Relaxed crystal structures

NiAl2ZrN4 (Pmm2), relaxed in r2SCAN:
{"group": "Pmm2", "cell": {"a": 3.19, "b": 10.901, "c": 5.476}, "sites": [["Ni", "1a", 0, 0, 0], ["Ni", "1c", 0.5, 0, 0.3238], ["Al", "2g", 0, 0.2176, 0.5753], ["Al", "2h", 0.5, 0.2215, 0.072], ["Zr", "1b", 0, 0.5, 0.9124], ["Zr", "1d", 0.5, 0.5, 0.4162], ["N", "2g", 0, 0.1644, 0.9118], ["N", "2g", 0, 0.3864, 0.5809], ["N", "2h", 0.5, 0.1637, 0.4088], ["N", "2h", 0.5, 0.3892, 0.0804]]}

NiAl2ZrN4 (P3m1), relaxed in r2SCAN:
{"group": "P3m1", "cell": {"a": 3.17, "c": 10.239}, "sites": [["Zr", "1a", 0, 0, 0], ["N", "1b", "1/3", "2/3", 0.1052], ["Al", "1b", "1/3", "2/3", 0.2911], ["N", "1c", "2/3", "1/3", 0.3454], ["Al", "1c", "2/3", "1/3", 0.5314], ["N", "1b", "1/3", "2/3", 0.5839], ["Ni", "1b", "1/3", "2/3", 0.7736], ["N", "1c", "2/3", "1/3", 0.8679]]}

NiZrN2 (C2/m), relaxed in r2SCAN:
{"group": "C2/m", "cell": {"a": 6.139, "b": 3.011, "c": 5.831, "beta": 125.33}, "sites": [["Zr", "2a", 0, 0, 0], ["Ni", "2d", 0, 0.5, 0.5], ["N", "4i", 0.8084, 0, 0.2439]]}

NiAl2ZrN4 (R3m), relaxed in r2SCAN:
{"group": "R3m", "cell": {"a": 3.122, "c": 30.54}, "sites": [["Ni", "3a", 0, 0, 0], ["Al", "3a", 0, 0, 0.2611], ["Al", "3a", 0, 0, 0.513], ["Zr", "3a", 0, 0, 0.7463], ["N", "3a", 0, 0, 0.1995], ["N", "3a", 0, 0, 0.3667], ["N", "3a", 0, 0, 0.4515], ["N", "3a", 0, 0, 0.6151]]}

NiAl2ZrN4 (R3m), relaxed in r2SCAN:
{"group": "R3m", "cell": {"a": 3.164, "c": 29.83}, "sites": [["Zr", "3a", 0, 0, 0], ["N", "3a", 0, 0, 0.703], ["Al", "3a", 0, 0, 0.7656], ["N", "3a", 0, 0, 0.1187], ["Al", "3a", 0, 0, 0.1818], ["N", "3a", 0, 0, 0.869], ["Ni", "3a", 0, 0, 0.5885], ["N", "3a", 0, 0, 0.289]]}

NiAl2ZrN4 (P3m1), relaxed in r2SCAN:
{"group": "P3m1", "cell": {"a": 3.167, "c": 97.72}, "sites": [["Ni", "1a", 0, 0, 0], ["N", "1b", "1/3", "2/3", 0.0099], ["Zr", "1c", "2/3", "1/3", 0.0228], ["N", "1a", 0, 0, 0.0351], ["Ni", "1b", "1/3", "2/3", 0.0476], ["N", "1c", "2/3", "1/3", 0.0595], ["Zr", "1a", 0, 0, 0.072], ["N", "1b", "1/3", "2/3", 0.0843], ["Ni", "1c", "2/3", "1/3", 0.0966], ["N", "1a", 0, 0, 0.1086], ["Zr", "1b", "1/3", "2/3", 0.1211], ["N", "1c", "2/3", "1/3", 0.1334], ["Ni", "1a", 0, 0, 0.1457], ["N", "1b", "1/3", "2/3", 0.1577], ["Zr", "1c", "2/3", "1/3", 0.1702], ["N", "1a", 0, 0, 0.1824], ["Ni", "1b", "1/3", "2/3", 0.1948], ["N", "1c", "2/3", "1/3", 0.2068], ["Zr", "1a", 0, 0, 0.2193], ["N", "1b", "1/3", "2/3", 0.2315], ["Ni", "1c", "2/3", "1/3", 0.2439], ["N", "1a", 0, 0, 0.2559], ["Zr", "1b", "1/3", "2/3", 0.2684], ["N", "1c", "2/3", "1/3", 0.2806], ["Ni", "1a", 0, 0, 0.2929], ["N", "1b", "1/3", "2/3", 0.305], ["Zr", "1c", "2/3", "1/3", 0.3175], ["N", "1a", 0, 0, 0.3297], ["Ni", "1b", "1/3", "2/3", 0.342], ["N", "1c", "2/3", "1/3", 0.354], ["Zr", "1a", 0, 0, 0.3665], ["N", "1b", "1/3", "2/3", 0.3788], ["Ni", "1c", "2/3", "1/3", 0.3911], ["N", "1a", 0, 0, 0.4031], ["Zr", "1b", "1/3", "2/3", 0.4157], ["N", "1c", "2/3", "1/3", 0.4278], ["Ni", "1a", 0, 0, 0.4405], ["N", "1b", "1/3", "2/3", 0.4516], ["Zr", "1c", "2/3", "1/3", 0.4651], ["N", "1a", 0, 0, 0.4762], ["Al", "1a", 0, 0, 0.4956], ["N", "1b", "1/3", "2/3", 0.5013], ["Al", "1b", "1/3", "2/3", 0.5208], ["N", "1a", 0, 0, 0.5266], ["Al", "1a", 0, 0, 0.546], ["N", "1b", "1/3", "2/3", 0.5518], ["Al", "1b", "1/3", "2/3", 0.5712], ["N", "1a", 0, 0, 0.577], ["Al", "1a", 0, 0, 0.5965], ["N", "1b", "1/3", "2/3", 0.6022], ["Al", "1b", "1/3", "2/3", 0.6217], ["N", "1a", 0, 0, 0.6274], ["Al", "1a", 0, 0, 0.6469], ["N", "1b", "1/3", "2/3", 0.6526], ["Al", "1b", "1/3", "2/3", 0.6721], ["N", "1a", 0, 0, 0.6778], ["Al", "1a", 0, 0, 0.6973], ["N", "1b", "1/3", "2/3", 0.703], ["Al", "1b", "1/3", "2/3", 0.7225], ["N", "1a", 0, 0, 0.7282], ["Al", "1a", 0, 0, 0.7477], ["N", "1b", "1/3", "2/3", 0.7535], ["Al", "1b", "1/3", "2/3", 0.7729], ["N", "1a", 0, 0, 0.7787], ["Al", "1a", 0, 0, 0.7981], ["N", "1b", "1/3", "2/3", 0.8039], ["Al", "1b", "1/3", "2/3", 0.8233], ["N", "1a", 0, 0, 0.8291], ["Al", "1a", 0, 0, 0.8486], ["N", "1b", "1/3", "2/3", 0.8543], ["Al", "1b", "1/3", "2/3", 0.8738], ["N", "1a", 0, 0, 0.8795], ["Al", "1a", 0, 0, 0.899], ["N", "1b", "1/3", "2/3", 0.9047], ["Al", "1b", "1/3", "2/3", 0.9242], ["N", "1a", 0, 0, 0.9299], ["Al", "1a", 0, 0, 0.9494], ["N", "1b", "1/3", "2/3", 0.9551], ["Al", "1b", "1/3", "2/3", 0.9746], ["N", "1a", 0, 0, 0.9801]]}

NiAl2ZrN4 (Pmn21), relaxed in r2SCAN:
{"group": "Pmn2_1", "cell": {"a": 6.4, "b": 5.909, "c": 4.933}, "sites": [["Al", "4b", 0.2467, 0.3458, 0], ["Ni", "2a", 0, 0.1591, 0.4807], ["Zr", "2a", 0, 0.8398, -0.0174], ["N", "2a", 0, 0.8138, 0.4138], ["N", "2a", 0, 0.1901, 0.9003], ["N", "4b", 0.245, 0.354, 0.3827]]}

NiZrN2 (I41/amd), relaxed in r2SCAN:
{"group": "I4_1/amd", "origin": 1, "cell": {"a": 4.42, "c": 8.837}, "sites": [["Zr", "4a", 0, 0, 0], ["Ni", "4b", 0, 0, 0.5], ["N", "8e", 0, 0, 0.2477]]}

NiAl2ZrN4 (Pc), relaxed in r2SCAN:
{"group": "Pc", "cell": {"a": 25.43, "b": 6.275, "c": 5.446, "beta": 94.36}, "sites": [["Ni", "2a", 0, 0.8617, 0], ["Ni", "2a", 0.0003, 0.3813, -0.0155], ["N", "2a", 0.0398, 0.8723, 0.3364], ["N", "2a", 0.0418, 0.3841, 0.3466], ["Zr", "2a", 0.0859, 0.8668, 0.6851], ["Ni", "2a", 0.0914, 0.3767, 0.6925], ["N", "2a", 0.1398, 0.8782, 0.0368], ["N", "2a", 0.1415, 0.3725, 0.046], ["Ni", "2a", 0.1896, 0.8762, 0.393], ["Zr", "2a", 0.1875, 0.3718, 0.3972], ["N", "2a", 0.242, 0.8745, 0.7539], ["N", "2a", 0.2407, 0.3791, 0.7435], ["Zr", "2a", 0.2878, 0.8672, 0.1066], ["Ni", "2a", 0.2921, 0.3738, 0.0968], ["N", "2a", 0.3425, 0.8805, 0.4486], ["N", "2a", 0.3431, 0.3712, 0.4568], ["Zr", "2a", 0.3988, 0.8743, 0.8088], ["Zr", "2a", 0.3955, 0.3777, 0.8073], ["N", "2a", 0.439, 0.8732, 0.1568], ["N", "2a", 0.4383, 0.3762, 0.1528], ["Al", "2a", 0.5137, 0.8745, 0.182], ["Al", "2a", 0.5134, 0.3754, 0.1808], ["N", "2a", 0.5352, 0.8747, 0.8558], ["N", "2a", 0.5354, 0.3755, 0.8562], ["Al", "2a", 0.6107, 0.8748, 0.8825], ["Al", "2a", 0.6108, 0.3752, 0.8828], ["N", "2a", 0.6325, 0.875, 0.2234], ["N", "2a", 0.6327, 0.3749, 0.2235], ["Al", "2a", 0.708, 0.875, 0.2503], ["Al", "2a", 0.7081, 0.3748, 0.2504], ["N", "2a", 0.7299, 0.8752, 0.9252], ["N", "2a", 0.7298, 0.375, 0.9249], ["Al", "2a", 0.8054, 0.8753, 0.9519], ["Al", "2a", 0.8052, 0.3752, 0.9515], ["N", "2a", 0.8272, 0.8745, 0.2927], ["N", "2a", 0.8269, 0.3748, 0.2923], ["Al", "2a", 0.9029, 0.8744, 0.3188], ["Al", "2a", 0.9024, 0.3749, 0.3186], ["N", "2a", 0.9234, 0.8755, 0.9927], ["N", "2a", 0.9237, 0.3765, 0.9945]]}

NiAl2ZrN4 (Pm), relaxed in r2SCAN:
{"group": "Pm", "cell": {"a": 50.594, "b": 3.152, "c": 5.376, "beta": 92.91}, "sites": [["Ni", "1a", 0, 0, 0], ["Ni", "1b", -0.0009, 0.5, 0.5146], ["N", "1a", 0.0198, 0, 0.6871], ["N", "1b", 0.0191, 0.5, 0.1763], ["Zr", "1a", 0.0429, 0, 0.3672], ["Ni", "1b", 0.0454, 0.5, 0.8477], ["N", "1a", 0.0695, 0, 0.0121], ["N", "1b", 0.0702, 0.5, 0.5132], ["Ni", "1a", 0.094, 0, 0.673], ["Zr", "1b", 0.0944, 0.5, 0.1557], ["N", "1a", 0.1203, 0, 0.3543], ["N", "1b", 0.1203, 0.5, 0.8571], ["Ni", "1a", 0.1455, 0, 0.029], ["Zr", "1b", 0.1442, 0.5, 0.5564], ["N", "1a", 0.1711, 0, 0.6875], ["N", "1b", 0.1702, 0.5, 0.1839], ["Zr", "1a", 0.1951, 0, 0.3251], ["Ni", "1b", 0.1949, 0.5, 0.8478], ["N", "1a", 0.2211, 0, 0.028], ["N", "1b", 0.2211, 0.5, 0.5248], ["Zr", "1a", 0.2449, 0, 0.7262], ["Ni", "1b", 0.2466, 0.5, 0.1993], ["N", "1a", 0.2711, 0, 0.3573], ["N", "1b", 0.2718, 0.5, 0.859], ["Ni", "1a", 0.2954, 0, 0.0212], ["Zr", "1b", 0.2959, 0.5, 0.4989], ["N", "1a", 0.3218, 0, 0.6999], ["N", "1b", 0.3219, 0.5, 0.2019], ["Ni", "1a", 0.3472, 0, 0.3725], ["Zr", "1b", 0.3456, 0.5, 0.9006], ["N", "1a", 0.3731, 0, 0.0289], ["N", "1b", 0.3715, 0.5, 0.5259], ["Zr", "1a", 0.396, 0, 0.6745], ["Ni", "1b", 0.3979, 0.5, 0.1921], ["N", "1a", 0.4236, 0, 0.3738], ["N", "1b", 0.423, 0.5, 0.8604], ["Zr", "1a", 0.4495, 0, 0.0488], ["Zr", "1b", 0.4518, 0.5, 0.5474], ["N", "1a", 0.4722, 0, 0.7277], ["N", "1b", 0.4718, 0.5, 0.2204], ["Al", "1a", 0.5099, 0, 0.7413], ["Al", "1b", 0.5096, 0.5, 0.2395], ["N", "1a", 0.5208, 0, 0.4103], ["N", "1b", 0.521, 0.5, -0.0892], ["Al", "1a", 0.5586, 0, 0.4294], ["Al", "1b", 0.5587, 0.5, -0.0702], ["N", "1a", 0.5699, 0, 0.77], ["N", "1b", 0.5699, 0.5, 0.2704], ["Al", "1a", 0.6077, 0, 0.7871], ["Al", "1b", 0.6077, 0.5, 0.2874], ["N", "1a", 0.6188, 0, 0.4573], ["N", "1b", 0.6188, 0.5, -0.0427], ["Al", "1a", 0.6566, 0, 0.4764], ["Al", "1b", 0.6566, 0.5, -0.0236], ["N", "1a", 0.6678, 0, 0.817], ["N", "1b", 0.6678, 0.5, 0.3169], ["Al", "1a", 0.7056, 0, 0.834], ["Al", "1b", 0.7056, 0.5, 0.334], ["N", "1a", 0.7168, 0, 0.5041], ["N", "1b", 0.7168, 0.5, 0.0041], ["Al", "1a", 0.7546, 0, 0.5232], ["Al", "1b", 0.7546, 0.5, 0.0232], ["N", "1a", 0.7658, 0, 0.8638], ["N", "1b", 0.7658, 0.5, 0.3638], ["Al", "1a", 0.8036, 0, 0.8808], ["Al", "1b", 0.8036, 0.5, 0.3808], ["N", "1a", 0.8147, 0, 0.5509], ["N", "1b", 0.8147, 0.5, 0.0509], ["Al", "1a", 0.8525, 0, 0.57], ["Al", "1b", 0.8525, 0.5, 0.0699], ["N", "1a", 0.8637, 0, 0.9106], ["N", "1b", 0.8637, 0.5, 0.4104], ["Al", "1a", 0.9015, 0, 0.9278], ["Al", "1b", 0.9015, 0.5, 0.4274], ["N", "1a", 0.9125, 0, 0.5976], ["N", "1b", 0.9127, 0.5, 0.0976], ["Al", "1a", 0.9504, 0, 0.6181], ["Al", "1b", 0.9506, 0.5, 0.1174], ["N", "1a", 0.9613, 0, 0.9571], ["N", "1b", 0.961, 0.5, 0.458]]}

NiZrN2 (P4/mmm), relaxed in r2SCAN:
{"group": "P4/mmm", "cell": {"a": 3.152, "c": 4.335}, "sites": [["Ni", "1a", 0, 0, 0], ["Zr", "1d", 0.5, 0.5, 0.5], ["N", "1c", 0.5, 0.5, 0], ["N", "1b", 0, 0, 0.5]]}

NiZrN2 (Pnma), relaxed in r2SCAN:
{"group": "Pnma", "cell": {"a": 6.22, "b": 4.404, "c": 7.161}, "sites": [["Ni", "4c", 0.0638, 0.25, 0.1408], ["Zr", "4c", 0.1137, 0.25, 0.6281], ["N", "4c", 0.4019, 0.25, 0.1101], ["N", "4c", 0.4506, 0.25, 0.6216]]}

NiAl2ZrN4 (C2/m), relaxed in r2SCAN:
{"group": "C2/m", "cell": {"a": 10.03, "b": 3.369, "c": 20.584, "beta": 100.52}, "sites": [["Ni", "4i", 0.0155, 0, 0.0672], ["Ni", "4i", 0.0793, 0, 0.2034], ["Al", "4i", 0.0883, 0, 0.3377], ["Al", "4i", 0.1997, 0, 0.6828], ["Al", "4i", 0.2085, 0, 0.5473], ["Al", "4i", 0.4944, 0, 0.5677], ["Zr", "4i", 0.2662, 0, 0.9329], ["Zr", "4i", 0.3608, 0, 0.2015], ["N", "4i", 0.0465, 0, 0.7374], ["N", "4i", 0.0608, 0, 0.605], ["N", "4i", 0.081, 0, 0.8621], ["N", "4i", 0.1349, 0, 0.0046], ["N", "4i", 0.1783, 0, 0.1313], ["N", "4i", 0.2334, 0, 0.2789], ["N", "4i", 0.345, 0, 0.6249], ["N", "4i", 0.3573, 0, 0.4899]]}

NiZrN2 (Cmcm), relaxed in r2SCAN:
{"group": "Cmcm", "cell": {"a": 3.461, "b": 10.005, "c": 5.424}, "sites": [["Ni", "4c", 0, 0.9915, 0.25], ["Zr", "4c", 0, 0.709, 0.25], ["N", "8f", 0, 0.1335, 0.016]]}
